Relaxed point defects in Sc2In4O9 (P-3c1)

Each is one defect in a periodic cell, named by the atoms that it adds and removes. Nearby atoms may have rearranged, and its site needn't be the most stable one. Unless it was free, the lattice is the bulk crystal's, which may come from another functional.

One interstitial O atom (In32O73Sc16, charge -2), loosely relaxed in r2SCAN:
121
Lattice="10.8826 0 0 5.4413 9.4246 0 0 0 14.5235" pbc="T T T"
O 0.657 0.879 0.146
In 5.378 3.134 0.324
In 8.15 7.843 0.27
In 10.876 3.004 0.369
In 13.594 7.837 0.356
O 3.493 0.18 1.226
O 8.93 0.176 1.228
O 6.437 1.522 1.209
O 3.42 2.973 1.18
O 8.865 3 1.181
O 6.269 4.852 1.201
O 11.736 4.883 1.212
O 3.782 6.212 1.209
O 9.224 6.249 1.21
O 6.243 7.689 1.208
O 11.648 7.724 1.22
Sc 10.896 0.149 1.996
Sc 8.146 4.703 2.07
Sc 13.583 4.695 2.14
Sc 10.823 9.405 2.094
O 11.552 2.162 2.226
In 5.459 6.316 2.74
In 2.694 1.601 2.804
In 8.09 1.562 2.752
In 10.874 6.269 2.755
O 4.638 1.372 3.636
O 7.34 3.347 3.616
O 9.755 4.669 3.596
O 4.35 4.765 3.638
O 7.391 6.06 3.619
O 12.804 6.101 3.641
O 10.064 8.041 3.624
O 15.528 8.047 3.599
O 7.004 9.405 3.611
O 12.404 9.395 3.615
O 9.845 1.23 3.821
O 2.163 3.413 3.801
In 10.959 3.025 4.241
In 5.422 3.163 4.503
In 8.137 7.842 4.48
In 13.619 7.875 4.479
Sc 8.205 4.675 5.133
Sc 16.292 9.397 5.13
Sc 13.616 4.746 5.216
Sc 10.885 9.415 5.15
O 6.241 1.686 6.03
O 11.705 1.694 5.964
O 9.257 3.153 6.007
O 11.723 4.538 5.996
O 8.952 6.404 6.026
O 6.533 7.877 6.043
O 11.966 7.887 6.037
O 9.015 9.253 6.033
O 3.838 3.2 6.094
O 6.333 4.536 6.057
O 14.431 6.445 6.056
O 14.453 9.212 6.089
In 2.725 1.571 6.907
In 8.19 1.56 6.905
In 5.469 6.276 6.934
In 10.891 6.263 6.886
In 10.892 3.125 7.503
In 5.467 3.129 7.602
In 13.63 7.845 7.61
In 8.173 7.855 7.587
O 10.046 4.866 8.444
O 1.87 0.161 8.482
O 7.332 0.164 8.474
O 4.374 1.52 8.469
O 9.844 1.525 8.477
O 1.931 3 8.462
O 7.393 2.989 8.465
O 4.605 4.869 8.489
O 12.549 6.217 8.453
O 7.106 6.251 8.487
O 4.676 7.715 8.502
O 10.118 7.713 8.453
Sc 8.183 4.693 9.334
Sc 10.912 9.419 9.345
Sc 2.733 4.686 9.359
Sc 5.449 9.41 9.455
In 2.728 1.539 10.021
In 8.193 1.554 10.033
In 5.446 6.28 10.04
In 10.914 6.274 9.988
O 8.95 3.365 10.828
O 9.347 9.38 10.823
O 6.246 1.36 10.879
O 3.512 3.319 10.878
O 6.584 4.692 10.866
O 12.029 4.704 10.872
O 8.992 6.037 10.859
O 3.506 6.069 10.889
O 6.225 8.03 10.916
O 11.715 8.039 10.86
O 14.761 9.422 10.904
O 0.831 1.364 10.953
In 5.439 3.126 11.743
In 10.865 3.156 11.734
In 8.189 7.782 11.667
In 13.646 7.867 11.774
Sc 8.17 4.66 12.417
Sc 13.59 4.706 12.418
Sc 10.864 9.38 12.4
Sc 0.086 0.101 12.678
O 9.835 1.805 13.074
O 7.547 9.15 13.095
O 4.636 1.676 13.276
O 7.024 3.184 13.293
O 12.507 3.188 13.293
O 4.569 4.54 13.288
O 10.023 4.524 13.311
O 7.374 6.35 13.276
O 12.837 6.403 13.299
O 9.861 7.818 13.275
O 15.252 7.909 13.332
O 12.709 9.221 13.304
In 2.683 1.511 14.113
In 8.085 1.556 14.173
In 10.9 6.229 14.193
In 5.442 6.277 14.178

One interstitial O atom (In32O73Sc16), loosely relaxed in r2SCAN:
121
Lattice="10.8826 0 0 5.4413 9.4246 0 0 0 14.5235" pbc="T T T"
In 5.452 3.15 0.327
In 10.886 3.148 0.344
In 13.588 7.85 0.317
In 8.149 7.891 0.365
O 3.639 0.234 1.149
O 6.168 7.714 1.133
O 8.992 0.163 1.194
O 1.094 1.54 1.24
O 6.522 1.538 1.214
O 8.954 3.01 1.222
O 3.505 3.077 1.167
O 6.3 4.885 1.217
O 11.728 4.896 1.213
O 3.797 6.268 1.218
O 9.222 6.266 1.236
O 11.664 7.722 1.215
Sc 10.837 0.004 2.056
Sc 8.156 4.711 2.11
Sc 13.601 4.762 2.097
Sc 10.897 9.421 2.098
In 2.798 1.668 2.679
In 8.16 1.57 2.761
In 5.463 6.311 2.758
In 10.878 6.277 2.767
O 7.205 8.849 3.026
O 10.089 1.348 3.632
O 4.678 1.377 3.613
O 7.373 3.325 3.635
O 12.818 3.393 3.609
O 4.309 4.732 3.624
O 9.75 4.697 3.639
O 12.813 6.098 3.629
O 12.475 9.423 3.632
O 7.371 6.024 3.658
O 4.668 8.082 3.65
O 10.115 8.051 3.65
O 1.739 0.491 4.134
In 10.903 3.118 4.495
In 5.438 3.152 4.496
In 13.604 7.853 4.498
In 8.228 7.76 4.579
Sc 5.455 0.001 5.161
Sc 10.825 0.001 5.234
Sc 8.162 4.664 5.165
Sc 13.599 4.714 5.153
O 6.219 1.703 6.048
O 3.784 3.165 6.03
O 9.243 3.155 6.046
O 11.74 4.537 6.044
O 14.395 6.418 6.039
O 6.532 7.887 6.029
O 11.961 7.885 6.048
O 11.635 1.705 6.099
O 6.292 4.528 6.054
O 8.944 6.353 6.092
O 9.068 9.199 6.101
O 14.423 9.259 6.073
In 2.717 1.539 6.905
In 8.142 1.579 6.947
In 5.444 6.274 6.919
In 10.891 6.273 6.933
In 5.418 3.136 7.603
In 10.878 3.14 7.615
In 8.165 7.838 7.644
In 13.593 7.846 7.612
O 1.853 0.159 8.48
O 7.297 0.162 8.492
O 4.351 1.522 8.478
O 9.789 1.532 8.495
O 1.937 3.003 8.477
O 7.355 3.012 8.49
O 4.575 4.88 8.477
O 10.024 4.872 8.494
O 7.071 6.235 8.486
O 12.522 6.235 8.485
O 4.656 7.728 8.47
O 10.101 7.709 8.499
Sc 10.872 0.002 9.369
Sc 2.714 4.7 9.361
Sc 8.155 4.707 9.37
Sc 10.873 9.421 9.368
In 2.71 1.569 10.019
In 8.151 1.569 10.035
In 5.43 6.284 10.024
In 10.878 6.277 10.035
O 3.848 0 10.893
O 9.295 0 10.892
O 6.221 1.368 10.889
O 11.664 1.368 10.894
O 3.502 3.342 10.89
O 8.942 3.342 10.899
O 6.575 4.719 10.894
O 12.016 4.705 10.891
O 8.944 6.081 10.893
O 14.381 6.082 10.884
O 6.225 8.055 10.891
O 11.661 8.055 10.897
In 5.437 3.147 11.748
In 10.872 3.141 11.763
In 8.154 7.853 11.768
In 13.59 7.855 11.75
Sc 5.432 0.003 12.422
Sc 8.157 4.724 12.425
Sc 13.596 4.72 12.415
Sc 16.313 9.42 12.42
O 4.66 1.718 13.283
O 10.099 1.697 13.314
O 7.083 3.187 13.299
O 12.513 3.191 13.299
O 10.018 4.545 13.31
O 4.583 4.551 13.288
O 7.381 6.419 13.306
O 12.796 6.412 13.296
O 9.79 7.905 13.31
O 15.225 7.887 13.28
O 7.296 9.267 13.304
O 12.74 9.263 13.295
In 2.724 1.589 14.14
In 8.156 1.577 14.177
In 5.436 6.281 14.162
In 10.859 6.293 14.186

One interstitial O atom (In32O73Sc16, charge +2), loosely relaxed in r2SCAN:
121
Lattice="10.8826 0 0 5.4413 9.4246 0 0 0 14.5235" pbc="T T T"
In 5.37 3.394 0.348
In 8.137 7.829 0.343
In 13.593 7.87 0.329
In 10.806 3.189 0.375
O 6.258 1.426 0.841
O 8.943 0.221 1.226
O 3.506 3.007 1.238
O 8.801 2.971 1.194
O 11.718 4.894 1.229
O 6.313 4.976 1.221
O 3.791 6.237 1.192
O 9.242 6.243 1.225
O 11.649 7.749 1.218
O 6.192 7.752 1.221
O 0.978 1.617 1.322
O 3.37 0.132 1.367
Sc 10.857 0 2.128
Sc 8.153 4.735 2.126
Sc 13.583 4.732 2.122
Sc 10.714 9.318 2.186
In 8.23 1.557 2.848
In 5.414 6.32 2.782
In 10.877 6.255 2.778
In 2.66 1.59 2.871
O 6.969 0.035 3.566
O 4.638 1.375 3.619
O 7.324 3.312 3.575
O 4.294 4.722 3.616
O 9.719 4.684 3.617
O 7.351 6.075 3.637
O 12.805 6.103 3.632
O 15.49 8.087 3.628
O 10.116 1.382 3.67
O 12.8 3.384 3.652
O 10.075 8.024 3.662
O 6.979 9.414 3.671
In 5.42 3.153 4.508
In 10.885 3.159 4.539
In 8.131 7.849 4.519
In 13.569 7.881 4.499
Sc 5.43 0.025 5.2
Sc 10.872 0.005 5.2
Sc 8.151 4.718 5.174
Sc 13.608 4.738 5.18
O 6.232 1.713 6.044
O 3.796 3.189 6.042
O 6.291 4.545 6.036
O 8.946 6.409 6.042
O 14.39 6.436 6.041
O 11.952 7.915 6.04
O 9.012 9.266 6.041
O 14.426 9.276 6.032
O 11.671 1.709 6.064
O 9.235 3.2 6.051
O 11.742 4.556 6.054
O 6.514 7.896 6.06
In 2.723 1.581 6.937
In 8.166 1.59 6.938
In 5.438 6.284 6.923
In 10.885 6.291 6.92
In 10.903 3.149 7.62
In 5.45 3.154 7.6
In 8.165 7.853 7.606
In 13.611 7.864 7.601
O 1.893 0.171 8.49
O 7.314 0.177 8.488
O 4.379 1.541 8.481
O 9.812 1.543 8.479
O 1.956 3.016 8.503
O 7.375 3.017 8.505
O 4.601 4.882 8.492
O 10.045 4.885 8.487
O 7.098 6.238 8.474
O 12.545 6.239 8.48
O 4.665 7.739 8.478
O 10.107 7.726 8.478
Sc 0.018 0.019 9.348
Sc 5.443 0.005 9.316
Sc 2.74 4.714 9.364
Sc 8.186 4.72 9.359
In 2.741 1.558 10.031
In 8.179 1.566 10.025
In 5.468 6.313 10.002
In 10.904 6.268 10.012
O 3.911 0.003 10.911
O 9.339 0.008 10.874
O 0.812 1.382 10.894
O 6.235 1.377 10.932
O 8.948 3.334 10.929
O 12.05 4.709 10.904
O 6.629 4.772 10.887
O 3.559 6.045 10.901
O 8.991 6.082 10.91
O 11.737 8.035 10.856
O 6.262 8.07 10.891
O 3.541 3.293 10.96
In 5.511 3.213 11.661
In 13.69 7.825 11.721
In 10.9 3.148 11.761
In 8.186 7.862 11.755
Sc 11.005 9.288 12.31
Sc 0.032 0.008 12.39
Sc 8.175 4.734 12.419
Sc 13.583 4.71 12.426
O 12.882 9.249 13.203
O 10.166 1.716 13.317
O 7.01 3.175 13.31
O 10.02 4.543 13.327
O 4.605 4.551 13.261
O 7.38 6.423 13.305
O 12.821 6.426 13.298
O 9.816 7.9 13.3
O 15.264 7.925 13.301
O 7.317 9.262 13.323
O 12.531 3.193 13.352
O 4.62 1.575 13.547
In 8.227 1.579 14.068
In 10.889 6.292 14.189
In 5.438 6.356 14.16
In 2.526 1.555 14.344
O 5.378 0.653 14.424

One interstitial O atom (In32O73Sc16, charge +4), loosely relaxed in r2SCAN:
121
Lattice="10.8826 0 0 5.4413 9.4246 0 0 0 14.5235" pbc="T T T"
In 10.908 3.19 0.261
In 8.097 7.796 0.253
In 13.61 7.874 0.341
In 5.413 3.102 0.355
O 2.596 1.355 0.67
O 9.072 0.169 1.23
O 6.555 1.531 1.231
O 9.035 3.008 1.227
O 6.3 4.862 1.207
O 11.717 4.892 1.208
O 3.794 6.253 1.232
O 9.223 6.29 1.217
O 6.229 7.714 1.211
O 11.66 7.758 1.223
O 3.26 0.287 1.329
O 1.3 1.533 1.288
O 3.672 3.018 1.639
Sc 8.175 4.707 2.098
Sc 13.529 4.803 2.134
Sc 5.574 0.025 2.191
Sc 5.424 9.314 2.2
In 5.449 6.232 2.748
In 8.222 1.581 2.766
In 10.857 6.317 2.774
In 2.769 1.667 3.273
O 10.157 1.363 3.601
O 7.415 3.339 3.626
O 4.29 4.623 3.568
O 9.725 4.756 3.636
O 7.356 6.065 3.629
O 12.81 6.105 3.638
O 4.68 8.021 3.642
O 10.062 8.108 3.584
O 12.5 9.421 3.63
O 1.596 0.007 3.679
O 4.74 1.342 3.685
O 12.711 3.43 3.661
In 5.519 3.138 4.525
In 10.805 3.171 4.525
In 8.159 7.818 4.507
In 13.625 7.852 4.519
Sc 8.162 4.73 5.174
Sc 13.555 4.722 5.209
Sc 5.447 9.422 5.226
Sc 10.904 9.405 5.228
O 11.669 1.722 6.018
O 3.795 3.152 5.962
O 6.287 4.542 6.042
O 14.408 6.4 6.031
O 6.521 7.882 6.05
O 9.012 9.25 6.016
O 6.243 1.692 6.061
O 9.226 3.187 6.061
O 11.717 4.558 6.066
O 8.953 6.42 6.051
O 11.976 7.87 6.051
O 14.458 9.257 6.052
In 2.72 1.565 6.852
In 8.168 1.573 6.946
In 5.446 6.276 6.936
In 10.87 6.29 6.951
In 5.447 3.141 7.597
In 10.871 3.149 7.607
In 8.159 7.842 7.598
In 13.605 7.852 7.603
O 1.821 0.169 8.422
O 4.381 1.492 8.42
O 1.961 3.051 8.416
O 7.314 0.158 8.499
O 9.831 1.534 8.517
O 7.372 2.998 8.491
O 4.568 4.848 8.502
O 10.03 4.888 8.496
O 7.074 6.238 8.484
O 12.524 6.257 8.495
O 4.648 7.714 8.485
O 10.075 7.751 8.521
Sc 5.481 0.01 9.372
Sc 8.155 4.704 9.354
Sc 13.572 4.748 9.361
Sc 5.426 9.383 9.36
In 2.719 1.574 9.779
In 8.157 1.576 10.034
In 5.444 6.263 10.024
In 10.868 6.28 10.033
O 9.317 0.012 10.9
O 6.225 1.349 10.907
O 8.942 3.337 10.901
O 6.577 4.705 10.899
O 12.036 4.717 10.885
O 3.517 6.047 10.905
O 8.948 6.07 10.894
O 6.209 8.057 10.884
O 11.634 8.059 10.92
O 0.967 1.392 11.049
O 3.74 0.148 11.06
O 3.444 3.158 11.069
In 10.856 3.177 11.731
In 8.14 7.807 11.714
In 13.597 7.847 11.737
In 5.484 3.142 11.777
Sc 8.156 4.697 12.421
Sc 13.584 4.788 12.448
Sc 16.243 9.367 12.441
Sc 10.962 9.404 12.465
In 2.724 1.565 12.689
O 10.148 1.703 13.334
O 7.086 3.181 13.329
O 12.521 3.228 13.319
O 4.544 4.484 13.349
O 10.028 4.574 13.287
O 7.335 6.395 13.272
O 12.785 6.452 13.312
O 15.225 7.834 13.299
O 9.76 7.933 13.337
O 7.253 9.2 13.291
O 12.807 9.273 13.308
O 4.696 1.663 13.358
In 8.193 1.594 14.199
In 5.418 6.231 14.177
In 10.86 6.314 14.188

One interstitial O atom (In32O73Sc16, charge -1, atomic moments summing to 0.9 μB), loosely relaxed in r2SCAN:
121
Lattice="10.8826 0 0 5.4413 9.4246 0 0 0 14.5235" pbc="T T T"
O 0.825 0.885 0.339
In 5.404 3.138 0.331
In 10.859 3.081 0.308
In 13.599 7.842 0.35
In 8.137 7.857 0.298
O 3.532 0.18 1.216
O 8.959 0.175 1.227
O 6.464 1.522 1.209
O 3.435 2.977 1.181
O 8.881 3.011 1.175
O 6.274 4.855 1.209
O 11.73 4.889 1.194
O 3.777 6.212 1.21
O 9.222 6.251 1.208
O 6.226 7.68 1.222
O 11.656 7.726 1.214
Sc 10.881 0.067 2.071
O 11.581 2.079 2.055
Sc 8.151 4.707 2.075
Sc 13.571 4.697 2.115
Sc 10.851 9.407 2.097
In 10.871 6.271 2.75
In 2.718 1.582 2.79
In 8.12 1.566 2.752
In 5.442 6.286 2.751
O 4.647 1.367 3.632
O 7.352 3.343 3.617
O 4.315 4.722 3.626
O 9.75 4.675 3.6
O 7.378 6.061 3.625
O 12.802 6.088 3.63
O 4.647 8.038 3.618
O 10.074 8.043 3.623
O 7.012 9.414 3.624
O 12.428 9.405 3.62
O 2.045 3.38 3.745
O 9.918 1.277 3.797
In 10.911 3.069 4.383
In 5.433 3.147 4.5
In 8.144 7.84 4.484
In 13.608 7.861 4.485
Sc 8.184 4.687 5.137
Sc 2.727 4.724 5.185
Sc 10.884 9.412 5.15
Sc 16.302 9.397 5.157
O 6.236 1.686 6.032
O 11.687 1.684 6.012
O 9.253 3.167 6.024
O 6.318 4.534 6.045
O 11.728 4.529 6.015
O 8.95 6.399 6.027
O 14.412 6.421 6.045
O 6.528 7.873 6.044
O 11.961 7.883 6.036
O 9.017 9.246 6.033
O 3.82 3.188 6.069
O 14.453 9.216 6.077
In 2.726 1.563 6.91
In 8.181 1.558 6.903
In 5.456 6.27 6.926
In 10.886 6.262 6.894
In 5.458 3.127 7.595
In 10.889 3.127 7.55
In 8.171 7.846 7.587
In 13.616 7.84 7.601
O 1.871 0.156 8.479
O 7.323 0.16 8.474
O 4.371 1.52 8.469
O 9.826 1.521 8.475
O 1.936 2.998 8.469
O 7.388 2.994 8.463
O 4.598 4.866 8.483
O 10.039 4.868 8.458
O 7.096 6.242 8.483
O 12.54 6.218 8.458
O 4.665 7.712 8.489
O 10.113 7.713 8.458
Sc 8.174 4.695 9.34
Sc 10.901 9.418 9.344
Sc 2.732 4.689 9.357
Sc 5.448 9.41 9.405
In 2.728 1.545 10.019
In 8.182 1.553 10.022
In 5.443 6.279 10.028
In 10.904 6.277 9.996
O 8.943 3.352 10.847
O 9.334 9.392 10.843
O 0.81 1.366 10.912
O 6.243 1.36 10.876
O 3.512 3.322 10.886
O 6.584 4.703 10.872
O 12.031 4.708 10.873
O 3.51 6.067 10.889
O 8.977 6.051 10.865
O 6.22 8.043 10.9
O 11.705 8.042 10.867
O 14.765 9.421 10.903
In 5.447 3.132 11.741
In 10.867 3.155 11.717
In 8.177 7.804 11.69
In 13.636 7.856 11.766
Sc 8.162 4.684 12.413
Sc 13.591 4.708 12.417
Sc 10.883 9.387 12.394
Sc 0.043 0.058 12.535
O 9.935 1.776 13.149
O 7.451 9.187 13.129
O 4.674 1.681 13.275
O 7.047 3.186 13.291
O 12.51 3.174 13.286
O 4.569 4.534 13.295
O 10.028 4.545 13.285
O 7.371 6.375 13.284
O 12.828 6.408 13.295
O 9.828 7.858 13.281
O 15.258 7.909 13.321
O 12.73 9.23 13.3
In 2.745 1.538 14.1
In 8.109 1.562 14.172
In 5.438 6.272 14.183
In 10.885 6.262 14.184

One interstitial O atom (In32O73Sc16, charge +1, atomic moments summing to 0.9 μB), loosely relaxed in r2SCAN:
121
Lattice="10.8826 0 0 5.4413 9.4246 0 0 0 14.5235" pbc="T T T"
In 8.152 7.827 0.332
In 13.611 7.851 0.341
In 10.816 3.185 0.367
In 5.479 3.23 0.487
O 3.534 0.178 1.233
O 9.007 0.172 1.235
O 3.493 2.993 1.21
O 8.905 3.031 1.228
O 11.731 4.899 1.234
O 6.333 4.953 1.245
O 3.809 6.235 1.218
O 9.254 6.259 1.23
O 6.223 7.745 1.223
O 11.669 7.749 1.215
O 1.015 1.592 1.311
O 6.55 1.574 1.3
Sc 5.457 0.01 2.129
Sc 13.592 4.724 2.115
Sc 16.304 9.42 2.131
Sc 8.188 4.741 2.15
In 2.712 1.593 2.839
In 8.177 1.587 2.806
In 5.445 6.306 2.788
In 10.895 6.306 2.778
O 1.586 0.001 3.642
O 7.022 0.004 3.641
O 4.656 1.385 3.636
O 12.815 3.37 3.647
O 4.312 4.707 3.615
O 12.827 6.096 3.632
O 10.092 8.078 3.629
O 15.533 8.07 3.647
O 10.093 1.379 3.662
O 7.383 3.364 3.655
O 9.757 4.733 3.65
O 7.374 6.096 3.656
In 5.454 3.154 4.517
In 10.886 3.156 4.518
In 8.17 7.861 4.517
In 13.607 7.865 4.516
Sc 5.449 0.01 5.178
Sc 10.887 0.009 5.187
Sc 2.734 4.724 5.173
Sc 8.168 4.725 5.19
O 3.807 3.19 6.048
O 14.403 6.421 6.048
O 6.239 1.708 6.052
O 11.68 1.71 6.051
O 9.249 3.194 6.064
O 11.755 4.546 6.055
O 6.302 4.552 6.06
O 8.962 6.423 6.053
O 6.528 7.904 6.057
O 11.967 7.9 6.051
O 9.026 9.267 6.052
O 14.462 9.264 6.058
In 2.729 1.581 6.931
In 8.171 1.582 6.938
In 5.451 6.293 6.929
In 10.897 6.279 6.925
In 10.898 3.14 7.615
In 5.447 3.151 7.608
In 8.17 7.859 7.611
In 13.61 7.853 7.609
O 1.865 0.172 8.479
O 7.316 0.17 8.486
O 4.372 1.535 8.479
O 9.808 1.54 8.497
O 1.946 3.005 8.497
O 7.371 3.012 8.507
O 4.594 4.885 8.494
O 10.038 4.873 8.491
O 7.097 6.247 8.489
O 12.542 6.235 8.491
O 4.661 7.735 8.487
O 10.114 7.705 8.467
Sc 10.877 9.412 9.317
Sc 10.889 0.014 9.367
Sc 2.727 4.702 9.37
Sc 8.178 4.714 9.366
In 2.733 1.543 10.03
In 8.154 1.557 10.033
In 5.446 6.307 10.01
In 10.891 6.265 10.023
O 9.305 9.326 10.8
O 0.803 1.372 10.917
O 6.209 1.37 10.915
O 3.519 3.32 10.904
O 8.928 3.325 10.923
O 12.032 4.701 10.909
O 6.603 4.76 10.898
O 3.544 6.045 10.923
O 8.971 6.055 10.912
O 11.719 8.032 10.867
O 6.227 8.064 10.906
O 14.75 9.423 10.897
In 5.478 3.206 11.686
In 10.868 3.141 11.767
In 8.149 7.829 11.75
In 13.645 7.824 11.758
Sc 10.925 9.307 12.332
Sc 10.869 0.004 12.421
Sc 2.714 4.69 12.434
Sc 8.158 4.7 12.435
O 4.208 1.586 12.854
O 10.091 1.702 13.332
O 7.006 3.14 13.317
O 12.476 3.208 13.341
O 4.594 4.452 13.345
O 10.007 4.553 13.319
O 7.36 6.401 13.307
O 12.828 6.397 13.312
O 9.79 7.865 13.283
O 15.258 7.879 13.309
O 12.787 9.225 13.279
O 7.297 9.255 13.332
O 5.032 1.221 13.991
In 8.144 1.551 14.196
In 5.431 6.279 14.183
In 10.893 6.288 14.19
In 2.515 1.588 14.302

One interstitial O atom (In32O73Sc16, charge +3, atomic moments summing to 0.9 μB), loosely relaxed in r2SCAN:
121
Lattice="10.8826 0 0 5.4413 9.4246 0 0 0 14.5235" pbc="T T T"
In 5.43 3.098 0.336
In 10.925 3.169 0.279
In 8.097 7.812 0.256
In 13.606 7.87 0.343
O 2.595 1.339 0.636
O 9.068 0.167 1.228
O 6.556 1.526 1.225
O 9.034 3.007 1.225
O 6.294 4.855 1.217
O 11.725 4.891 1.213
O 3.79 6.252 1.232
O 9.221 6.291 1.216
O 6.221 7.708 1.213
O 11.656 7.761 1.222
O 3.285 0.276 1.32
O 1.305 1.535 1.312
O 3.705 3.055 1.637
Sc 8.175 4.71 2.096
Sc 5.549 0.032 2.182
Sc 13.536 4.819 2.162
Sc 5.433 9.318 2.182
In 8.22 1.583 2.769
In 5.448 6.241 2.761
In 10.853 6.321 2.774
In 2.757 1.651 3.201
O 7.05 0.002 3.625
O 10.161 1.375 3.594
O 7.409 3.341 3.625
O 4.284 4.686 3.631
O 9.731 4.752 3.635
O 7.363 6.068 3.631
O 4.675 8.037 3.644
O 10.058 8.114 3.586
O 1.591 0.002 3.68
O 4.73 1.362 3.684
O 12.74 3.426 3.676
O 12.791 6.119 3.654
In 5.5 3.166 4.518
In 10.823 3.176 4.524
In 8.158 7.823 4.508
In 13.621 7.861 4.52
Sc 0.004 0 5.214
Sc 8.163 4.728 5.171
Sc 13.576 4.737 5.215
Sc 10.901 9.421 5.219
O 11.666 1.721 6.024
O 3.8 3.166 5.992
O 9.014 9.252 6.021
O 14.454 9.269 6.047
O 6.243 1.703 6.055
O 9.23 3.188 6.057
O 6.299 4.548 6.055
O 11.722 4.559 6.07
O 8.954 6.423 6.052
O 14.4 6.423 6.052
O 6.519 7.887 6.052
O 11.967 7.884 6.055
In 2.719 1.57 6.847
In 8.167 1.579 6.942
In 5.444 6.279 6.933
In 10.873 6.29 6.946
In 5.446 3.144 7.594
In 10.871 3.151 7.604
In 8.158 7.842 7.597
In 13.602 7.854 7.602
O 1.822 0.17 8.422
O 4.38 1.493 8.425
O 1.957 3.047 8.425
O 7.31 0.161 8.495
O 9.832 1.534 8.516
O 7.371 2.999 8.491
O 4.564 4.847 8.506
O 10.027 4.886 8.494
O 7.074 6.238 8.485
O 12.521 6.256 8.5
O 4.642 7.713 8.486
O 10.072 7.749 8.523
Sc 5.479 0.008 9.372
Sc 8.155 4.704 9.356
Sc 13.57 4.743 9.364
Sc 5.425 9.377 9.358
In 2.718 1.57 9.787
In 8.159 1.573 10.029
In 5.441 6.257 10.021
In 10.867 6.277 10.032
O 9.312 0.006 10.895
O 6.228 1.347 10.901
O 8.945 3.332 10.898
O 6.576 4.698 10.894
O 12.032 4.713 10.888
O 3.514 6.042 10.907
O 8.948 6.065 10.892
O 6.206 8.048 10.865
O 11.641 8.056 10.912
O 3.743 0.14 11.056
O 0.965 1.388 11.05
O 3.442 3.155 11.071
In 10.855 3.17 11.74
In 8.132 7.799 11.716
In 13.597 7.842 11.738
In 5.483 3.136 11.772
Sc 8.159 4.694 12.422
Sc 16.247 9.355 12.437
Sc 13.586 4.78 12.451
Sc 10.957 9.391 12.461
In 2.713 1.537 12.717
O 4.698 1.66 13.345
O 10.15 1.693 13.332
O 7.093 3.172 13.319
O 12.524 3.221 13.319
O 4.548 4.485 13.345
O 10.029 4.558 13.297
O 7.342 6.376 13.28
O 12.781 6.446 13.311
O 15.221 7.825 13.297
O 9.769 7.923 13.326
O 7.242 9.163 13.259
O 12.806 9.269 13.305
In 8.2 1.59 14.197
In 5.425 6.232 14.186
In 10.853 6.306 14.191
